Relaxed structures from a DFT study of SiMe3F adsorbed on Ru(0001), with a full layer of H in fcc hollows

They can include metastable forms and reference structures, such as a clean host or a free molecule. Learned potentials proposed many of the starting structures, and made any amorphous part.

A slab (C3FH25Ru64Si), relaxed in r2SCAN+rVV10 with the first 32 atoms held:
94
Lattice="10.788 0 0 -5.394 9.3427 0 0 0 28" pbc="T T F"
Ru 0 1.557 5
Ru 2.697 1.557 5
Ru 5.394 1.557 5
Ru 8.091 1.557 5
Ru -1.349 3.893 5
Ru 1.349 3.893 5
Ru 4.045 3.893 5
Ru 6.743 3.893 5
Ru -2.697 6.229 5
Ru 0 6.229 5
Ru 2.697 6.229 5
Ru 5.394 6.229 5
Ru -4.045 8.564 5
Ru -1.349 8.564 5
Ru 1.349 8.564 5
Ru 4.045 8.564 5
Ru 1.349 0.779 7.126
Ru 4.045 0.779 7.126
Ru 6.743 0.779 7.126
Ru 9.44 0.779 7.126
Ru 0 3.114 7.126
Ru 2.697 3.114 7.126
Ru 5.394 3.114 7.126
Ru 8.091 3.114 7.126
Ru -1.349 5.45 7.126
Ru 1.349 5.45 7.126
Ru 4.045 5.45 7.126
Ru 6.743 5.45 7.126
Ru -2.697 7.786 7.126
Ru 0 7.786 7.126
Ru 2.697 7.786 7.126
Ru 5.394 7.786 7.126
Ru 0.005 1.554 9.234
Ru 2.702 1.554 9.235
Ru 5.399 1.555 9.231
Ru 8.096 1.555 9.231
Ru -1.344 3.89 9.231
Ru 1.354 3.891 9.233
Ru 4.051 3.89 9.231
Ru 6.748 3.89 9.234
Ru -2.693 6.226 9.231
Ru 0.005 6.225 9.232
Ru 2.702 6.226 9.232
Ru 5.399 6.225 9.231
Ru -4.041 8.562 9.235
Ru -1.343 8.562 9.232
Ru 1.354 8.562 9.232
Ru 4.05 8.561 9.233
Ru 1.355 0.775 11.335
Ru 4.052 0.774 11.336
Ru 6.751 0.775 11.336
Ru 9.448 0.775 11.338
Ru 0.008 3.109 11.338
Ru 2.704 3.11 11.338
Ru 5.401 3.11 11.337
Ru 8.1 3.109 11.338
Ru -1.341 5.445 11.336
Ru 1.356 5.446 11.337
Ru 4.053 5.446 11.337
Ru 6.75 5.446 11.337
Ru -2.69 7.782 11.336
Ru 0.008 7.781 11.337
Ru 2.704 7.781 11.337
Ru 5.401 7.783 11.338
H -1.333 2.327 12.376
H 4.05 2.332 12.37
H 6.751 2.329 12.375
H 1.36 2.356 12.367
H -2.687 4.667 12.374
H 0.009 4.667 12.373
H 2.708 4.666 12.374
H 5.405 4.665 12.374
H -4.04 7.005 12.37
H -1.334 6.999 12.369
H 1.358 7.002 12.374
H 4.056 7.001 12.374
H -2.67 9.327 12.364
H 0.014 9.334 12.369
H 2.705 9.338 12.373
H 5.383 9.323 12.367
H 4.327 0.803 14.517
H -2.571 7.538 14.516
F 1.221 0.857 14.593
C 3.872 1.103 15.464
H 3.77 2.191 15.454
H -4.053 7.326 15.451
C -3.06 7.781 15.463
Si 2.229 0.275 15.714
H 4.569 0.84 16.264
H -2.484 7.308 16.263
C 1.481 0.706 17.359
H 0.491 0.259 17.468
H 1.374 1.787 17.469
H 2.103 0.347 18.182

A slab (C3FH25Ru64Si), relaxed in r2SCAN+rVV10 with the first 32 atoms held:
94
Lattice="10.788 0 0 -5.394 9.3427 0 0 0 28" pbc="T T F"
Ru 0 1.557 5
Ru 2.697 1.557 5
Ru 5.394 1.557 5
Ru 8.091 1.557 5
Ru -1.349 3.893 5
Ru 1.349 3.893 5
Ru 4.045 3.893 5
Ru 6.743 3.893 5
Ru -2.697 6.229 5
Ru 0 6.229 5
Ru 2.697 6.229 5
Ru 5.394 6.229 5
Ru -4.045 8.564 5
Ru -1.349 8.564 5
Ru 1.349 8.564 5
Ru 4.045 8.564 5
Ru 1.349 0.779 7.126
Ru 4.045 0.779 7.126
Ru 6.743 0.779 7.126
Ru 9.44 0.779 7.126
Ru 0 3.114 7.126
Ru 2.697 3.114 7.126
Ru 5.394 3.114 7.126
Ru 8.091 3.114 7.126
Ru -1.349 5.45 7.126
Ru 1.349 5.45 7.126
Ru 4.045 5.45 7.126
Ru 6.743 5.45 7.126
Ru -2.697 7.786 7.126
Ru 0 7.786 7.126
Ru 2.697 7.786 7.126
Ru 5.394 7.786 7.126
Ru 0.005 1.554 9.232
Ru 2.702 1.555 9.233
Ru 5.399 1.554 9.233
Ru 8.096 1.554 9.232
Ru -1.344 3.89 9.233
Ru 1.354 3.89 9.231
Ru 4.05 3.89 9.233
Ru 6.747 3.89 9.231
Ru -2.692 6.226 9.233
Ru 0.005 6.226 9.233
Ru 2.702 6.226 9.232
Ru 5.399 6.226 9.232
Ru -4.04 8.562 9.232
Ru -1.343 8.562 9.231
Ru 1.353 8.562 9.232
Ru 4.051 8.562 9.232
Ru 1.357 0.775 11.338
Ru 4.053 0.773 11.338
Ru 6.75 0.775 11.338
Ru 9.447 0.773 11.336
Ru 0.009 3.111 11.337
Ru 2.704 3.111 11.338
Ru 5.403 3.111 11.337
Ru 8.097 3.111 11.337
Ru -1.341 5.446 11.338
Ru 1.356 5.444 11.336
Ru 4.053 5.445 11.338
Ru 6.75 5.444 11.336
Ru -2.688 7.782 11.337
Ru 0.006 7.782 11.337
Ru 2.705 7.782 11.336
Ru 5.401 7.782 11.336
H -1.339 2.338 12.364
H 1.357 2.328 12.375
H 4.056 2.33 12.372
H 6.754 2.328 12.375
H -2.687 4.665 12.374
H 0.011 4.665 12.375
H 2.708 4.668 12.375
H 5.403 4.668 12.375
H -4.028 6.997 12.364
H -1.338 7.002 12.374
H 1.351 6.997 12.364
H 4.056 6.997 12.37
H -5.38 9.338 12.37
H -2.689 9.337 12.375
H 0.013 9.337 12.375
H 2.704 9.339 12.37
H 9.467 1.027 14.404
H 2.492 7.619 14.405
H 5.661 7.627 14.41
C 9.462 0.971 15.497
C 2.54 7.65 15.497
C 5.61 7.659 15.503
H -0.446 1.506 15.86
H 8.574 1.5 15.851
H 2.524 6.619 15.858
H 5.631 6.628 15.865
H 1.635 8.147 15.855
H -4.278 8.162 15.862
Si 4.071 8.541 16.055
F 4.068 8.544 17.663

A slab (C3FH25Ru64Si), relaxed in r2SCAN+rVV10 with the first 32 atoms held:
94
Lattice="10.788 0 0 -5.394 9.3427 0 0 0 28" pbc="T T F"
Ru 0 1.557 5
Ru 2.697 1.557 5
Ru 5.394 1.557 5
Ru 8.091 1.557 5
Ru -1.349 3.893 5
Ru 1.349 3.893 5
Ru 4.045 3.893 5
Ru 6.743 3.893 5
Ru -2.697 6.229 5
Ru 0 6.229 5
Ru 2.697 6.229 5
Ru 5.394 6.229 5
Ru -4.045 8.564 5
Ru -1.349 8.564 5
Ru 1.349 8.564 5
Ru 4.045 8.564 5
Ru 1.349 0.779 7.126
Ru 4.045 0.779 7.126
Ru 6.743 0.779 7.126
Ru 9.44 0.779 7.126
Ru 0 3.114 7.126
Ru 2.697 3.114 7.126
Ru 5.394 3.114 7.126
Ru 8.091 3.114 7.126
Ru -1.349 5.45 7.126
Ru 1.349 5.45 7.126
Ru 4.045 5.45 7.126
Ru 6.743 5.45 7.126
Ru -2.697 7.786 7.126
Ru 0 7.786 7.126
Ru 2.697 7.786 7.126
Ru 5.394 7.786 7.126
Ru 0.005 1.555 9.232
Ru 2.702 1.554 9.233
Ru 5.399 1.554 9.233
Ru 8.097 1.555 9.232
Ru -1.344 3.89 9.232
Ru 1.353 3.89 9.232
Ru 4.051 3.89 9.232
Ru 6.748 3.89 9.232
Ru -2.692 6.226 9.232
Ru 0.005 6.226 9.232
Ru 2.702 6.226 9.232
Ru 5.399 6.226 9.232
Ru -4.04 8.561 9.232
Ru -1.343 8.561 9.232
Ru 1.354 8.561 9.232
Ru 4.051 8.562 9.233
Ru 1.355 0.774 11.337
Ru 4.053 0.775 11.336
Ru 6.751 0.774 11.337
Ru 9.447 0.775 11.338
Ru 0.007 3.111 11.337
Ru 2.705 3.11 11.336
Ru 5.402 3.11 11.336
Ru 8.099 3.11 11.337
Ru -1.341 5.446 11.338
Ru 1.355 5.446 11.337
Ru 4.053 5.446 11.337
Ru 6.751 5.446 11.337
Ru -2.69 7.781 11.337
Ru 0.008 7.781 11.337
Ru 2.704 7.781 11.338
Ru 5.402 7.781 11.337
H -1.338 2.331 12.374
H 1.353 2.325 12.368
H 4.055 2.33 12.37
H 6.757 2.325 12.369
H -2.689 4.665 12.375
H 0.012 4.665 12.375
H 2.709 4.672 12.369
H 5.402 4.673 12.368
H -4.034 7.001 12.374
H -1.338 7.004 12.375
H 1.358 7.001 12.374
H 4.056 7 12.374
H -5.383 9.337 12.374
H -2.693 9.336 12.368
H 0.017 9.336 12.369
H 2.706 9.337 12.374
H 4.059 0.481 14.42
H 2.43 3.212 14.419
H 5.608 3.253 14.409
C 4.059 0.544 15.512
C 2.486 3.183 15.511
C 5.558 3.225 15.501
H 3.182 0.003 15.875
H 4.95 0.026 15.873
H 1.593 2.671 15.875
H 6.467 2.739 15.861
H 2.455 4.214 15.871
H 5.562 4.258 15.859
Si 4.036 2.319 16.062
F 4.042 2.323 17.671

A slab (C3FH25Ru64Si), relaxed in rev-vdW-DF2 with the first 32 atoms held:
94
Lattice="10.8452 0 0 -5.4226 9.3922 0 0 0 28.1484" pbc="T T F"
Ru 0 1.565 5.027
Ru 2.711 1.565 5.027
Ru 5.423 1.565 5.027
Ru 8.134 1.565 5.027
Ru -1.356 3.914 5.027
Ru 1.356 3.914 5.027
Ru 4.066 3.914 5.027
Ru 6.779 3.914 5.027
Ru -2.711 6.262 5.027
Ru 0 6.262 5.027
Ru 2.711 6.262 5.027
Ru 5.423 6.262 5.027
Ru -4.066 8.609 5.027
Ru -1.356 8.609 5.027
Ru 1.356 8.609 5.027
Ru 4.066 8.609 5.027
Ru 1.356 0.783 7.164
Ru 4.066 0.783 7.164
Ru 6.779 0.783 7.164
Ru 9.49 0.783 7.164
Ru 0 3.131 7.164
Ru 2.711 3.131 7.164
Ru 5.423 3.131 7.164
Ru 8.134 3.131 7.164
Ru -1.356 5.479 7.164
Ru 1.356 5.479 7.164
Ru 4.066 5.479 7.164
Ru 6.779 5.479 7.164
Ru -2.711 7.827 7.164
Ru 0 7.827 7.164
Ru 2.711 7.827 7.164
Ru 5.423 7.827 7.164
Ru 0.005 1.563 9.282
Ru 2.716 1.563 9.282
Ru 5.428 1.563 9.28
Ru 8.139 1.563 9.28
Ru -1.351 3.91 9.28
Ru 1.361 3.911 9.282
Ru 4.072 3.91 9.279
Ru 6.783 3.911 9.282
Ru -2.707 6.258 9.28
Ru 0.005 6.258 9.281
Ru 2.716 6.259 9.281
Ru 5.428 6.258 9.279
Ru -4.062 8.607 9.281
Ru -1.35 8.607 9.28
Ru 1.361 8.607 9.28
Ru 4.072 8.607 9.28
Ru 1.363 0.779 11.394
Ru 4.073 0.779 11.396
Ru 6.785 0.779 11.396
Ru 9.497 0.779 11.397
Ru 0.007 3.126 11.396
Ru 2.718 3.126 11.396
Ru 5.428 3.127 11.396
Ru 8.142 3.126 11.396
Ru -1.349 5.474 11.395
Ru 1.363 5.475 11.396
Ru 4.074 5.474 11.395
Ru 6.785 5.475 11.396
Ru -2.705 7.824 11.394
Ru 0.008 7.823 11.395
Ru 2.717 7.823 11.395
Ru 5.43 7.824 11.394
H -1.343 2.34 12.443
H 4.073 2.34 12.443
H 6.788 2.343 12.44
H 1.365 2.357 12.437
H -2.703 4.692 12.442
H 0.009 4.692 12.441
H 2.721 4.692 12.441
H 5.433 4.692 12.442
H -4.057 7.041 12.438
H -1.343 7.038 12.436
H 1.365 7.04 12.442
H 4.073 7.038 12.435
H -2.69 9.383 12.436
H 0.008 9.386 12.442
H 2.722 9.387 12.442
H 5.419 9.382 12.435
H -2.502 7.631 14.611
H 5.292 7.577 14.603
F 1.35 0.917 14.814
C -2.493 8.109 15.603
C 5.259 8.059 15.592
H 4.348 8.677 15.635
H -1.603 8.754 15.657
Si -4.057 9.086 15.895
H 5.164 7.264 16.349
H -2.381 7.313 16.356
C 1.347 0.482 17.588
H 0.446 1.098 17.727
H 2.225 1.129 17.733
H -4.066 9.109 18.379

A slab (C3FH25Ru64Si), relaxed in vdW-DF2 with the first 32 atoms held:
94
Lattice="11.1785 0 0 -5.5893 9.6809 0 0 0 29.0136" pbc="T T F"
Ru 0 1.613 5.181
Ru 2.795 1.613 5.181
Ru 5.589 1.613 5.181
Ru 8.384 1.613 5.181
Ru -1.398 4.034 5.181
Ru 1.398 4.034 5.181
Ru 4.191 4.034 5.181
Ru 6.987 4.034 5.181
Ru -2.795 6.455 5.181
Ru 0 6.455 5.181
Ru 2.795 6.455 5.181
Ru 5.589 6.455 5.181
Ru -4.191 8.874 5.181
Ru -1.398 8.874 5.181
Ru 1.398 8.874 5.181
Ru 4.191 8.874 5.181
Ru 1.398 0.807 7.384
Ru 4.191 0.807 7.384
Ru 6.987 0.807 7.384
Ru 9.782 0.807 7.384
Ru 0 3.227 7.384
Ru 2.795 3.227 7.384
Ru 5.589 3.227 7.384
Ru 8.384 3.227 7.384
Ru -1.398 5.647 7.384
Ru 1.398 5.647 7.384
Ru 4.191 5.647 7.384
Ru 6.987 5.647 7.384
Ru -2.795 8.068 7.384
Ru 0 8.068 7.384
Ru 2.795 8.068 7.384
Ru 5.589 8.068 7.384
Ru 0.006 1.611 9.567
Ru 2.8 1.611 9.567
Ru 5.595 1.611 9.565
Ru 8.389 1.611 9.565
Ru -1.392 4.03 9.565
Ru 1.403 4.031 9.567
Ru 4.198 4.03 9.564
Ru 6.992 4.031 9.568
Ru -2.789 6.45 9.564
Ru 0.006 6.451 9.566
Ru 2.8 6.451 9.566
Ru 5.595 6.45 9.564
Ru -4.186 8.872 9.566
Ru -1.391 8.871 9.566
Ru 1.403 8.872 9.566
Ru 4.197 8.871 9.566
Ru 1.404 0.804 11.742
Ru 4.198 0.804 11.747
Ru 6.993 0.803 11.747
Ru 9.788 0.804 11.748
Ru 0.007 3.223 11.748
Ru 2.801 3.223 11.747
Ru 5.594 3.223 11.747
Ru 8.392 3.223 11.747
Ru -1.391 5.643 11.746
Ru 1.404 5.644 11.747
Ru 4.198 5.643 11.746
Ru 6.993 5.644 11.747
Ru -2.789 8.065 11.744
Ru 0.007 8.064 11.747
Ru 2.8 8.064 11.747
Ru 5.596 8.064 11.744
H -1.388 2.413 12.773
H 1.404 2.436 12.76
H 4.195 2.413 12.773
H 6.993 2.417 12.768
H -2.789 4.838 12.77
H 0.005 4.838 12.769
H 2.802 4.838 12.769
H 5.597 4.838 12.77
H -4.186 7.261 12.769
H -1.39 7.257 12.766
H 1.404 7.258 12.771
H 4.197 7.256 12.765
H -2.775 9.671 12.76
H 0.005 9.677 12.771
H 2.802 9.678 12.77
H 5.581 9.67 12.759
H -2.697 7.931 15.075
H 5.41 7.981 15.065
F 1.409 1.009 15.16
C -2.671 8.448 16.038
C 5.39 8.509 16.022
H 4.51 9.16 16.026
H -1.766 9.061 16.065
Si -4.211 9.496 16.294
H -2.584 7.688 16.821
H 5.258 7.762 16.811
C 1.385 0.673 17.968
H 0.513 1.323 18.08
H 2.28 1.288 18.09
H -4.223 9.624 18.783
